Relaxed structures: Im-3m Li(110) on Pm-3m NdCd(110)

9 cells of Li(110) on 4 of NdCd(110), with [1-11] along [1-12]; the film is strained by +3.8% and +3.8% in the plane and −3.1% along its normal. The learned potential PET-MAD placed the film on the substrate, for up to three pairs of terminations. DFT then relaxed up to 6 Å on each side of the interface, with the rest of the substrate held and the rest of the film rigid, and the same atoms of each slab alone.

The interface (Cd20Li45Nd20), relaxed in r2SCAN+rVV10:
85
Lattice="7.6454 5.4061 0 -7.6454 5.4061 0 0 0 38.4" pbc="T T F"
Nd -3.825 5.405 7.631
Nd -0.003 5.405 7.631
Nd 3.82 5.405 7.631
Nd 7.643 5.405 7.631
Cd -1.91 2.705 7.932
Cd 1.913 2.705 7.932
Cd -1.91 8.111 7.932
Cd 1.913 8.111 7.932
Cd -5.729 5.41 10.321
Cd -1.906 5.41 10.321
Cd 1.917 5.41 10.321
Cd 5.739 5.41 10.321
Nd -0.007 2.701 10.636
Nd 3.816 2.701 10.636
Nd -0.007 8.107 10.636
Nd 3.816 8.107 10.636
Nd 0 0 13.347
Cd -1.911 2.703 13.347
Cd 1.911 2.703 13.347
Nd -3.823 5.406 13.347
Nd 0 5.406 13.347
Nd 3.823 5.406 13.347
Cd -1.911 8.109 13.347
Cd 1.911 8.109 13.347
Cd -5.734 5.513 15.939
Cd -1.898 5.529 15.94
Cd 1.914 5.51 15.929
Cd 5.726 5.499 15.939
Nd -3.822 2.791 16.099
Nd 0.004 2.795 16.103
Nd 3.8 2.794 16.071
Nd 0.027 8.2 16.06
Nd -0.028 0.126 18.608
Nd -3.791 5.493 18.598
Nd 0.052 5.497 18.651
Nd 3.791 5.519 18.657
Cd -1.894 8.194 18.693
Cd -1.908 2.805 18.848
Cd 1.95 2.737 18.93
Cd 1.872 8.303 18.9
Li -3.439 7.801 21.044
Li -0.17 2.604 21.103
Li -3.611 3.22 21.116
Li -0.575 8.786 21.12
Li -5.759 5.583 21.417
Li 2.173 4.289 21.462
Li -1.42 5.479 21.528
Li 5.26 5.863 21.523
Li 1.63 7.047 21.451
Li 1.688 2.022 23.732
Li -1.893 2.95 23.708
Li 7.023 5.421 23.703
Li -3.113 5.905 23.719
Li 4.341 3.699 23.755
Li -5.397 3.893 23.76
Li 0.567 4.853 23.79
Li 3.261 6.431 23.794
Li -0.382 7.621 23.835
Li -0.181 2.348 26.16
Li -3.579 3.55 26.16
Li 2.368 4.15 26.16
Li -1.03 5.352 26.16
Li 4.916 5.952 26.16
Li -4.428 6.553 26.16
Li 1.518 7.154 26.16
Li -1.88 8.355 26.16
Li 0.669 10.157 26.16
Li 1.513 1.737 28.523
Li -1.885 2.939 28.523
Li 4.061 3.539 28.523
Li -5.283 4.14 28.523
Li 0.663 4.741 28.523
Li 6.61 5.341 28.523
Li -2.735 5.942 28.523
Li 3.212 6.543 28.523
Li -0.186 7.744 28.523
Li -0.19 2.345 30.843
Li -3.588 3.546 30.843
Li 2.358 4.147 30.843
Li -1.04 5.348 30.843
Li 4.907 5.949 30.843
Li -4.438 6.549 30.843
Li 1.509 7.15 30.843
Li -1.889 8.351 30.843
Li 0.659 10.153 30.843

The strained slab of Im-3m Li(110) alone (Li45), relaxed in r2SCAN+rVV10:
45
Lattice="7.6454 5.4061 0 -7.6454 5.4061 0 0 0 22.4" pbc="T T F"
Li -0.171 2.361 6.519
Li -3.569 3.563 6.519
Li 2.377 4.163 6.519
Li -1.021 5.365 6.519
Li 4.926 5.965 6.519
Li -4.419 6.566 6.519
Li 1.528 7.167 6.519
Li -1.87 8.368 6.519
Li 0.678 10.17 6.519
Li 1.533 1.756 8.837
Li -1.865 2.958 8.837
Li 4.081 3.558 8.837
Li -5.263 4.159 8.837
Li 0.683 4.76 8.837
Li 6.63 5.361 8.837
Li -2.715 5.961 8.837
Li 3.232 6.562 8.837
Li -0.166 7.763 8.837
Li -0.162 2.364 11.198
Li -3.559 3.566 11.198
Li 2.387 4.166 11.198
Li -1.011 5.368 11.198
Li 4.935 5.968 11.198
Li -4.409 6.569 11.198
Li 1.537 7.17 11.198
Li -1.86 8.371 11.198
Li 0.688 10.173 11.198
Li 1.532 1.753 13.562
Li -1.866 2.954 13.562
Li 4.08 3.555 13.562
Li -5.264 4.156 13.562
Li 0.682 4.756 13.562
Li 6.629 5.357 13.562
Li -2.716 5.958 13.562
Li 3.231 6.559 13.562
Li -0.167 7.76 13.562
Li -0.171 2.36 15.881
Li -3.569 3.562 15.881
Li 2.377 4.162 15.881
Li -1.021 5.364 15.881
Li 4.926 5.965 15.881
Li -4.419 6.565 15.881
Li 1.528 7.166 15.881
Li -1.87 8.367 15.881
Li 0.678 10.169 15.881
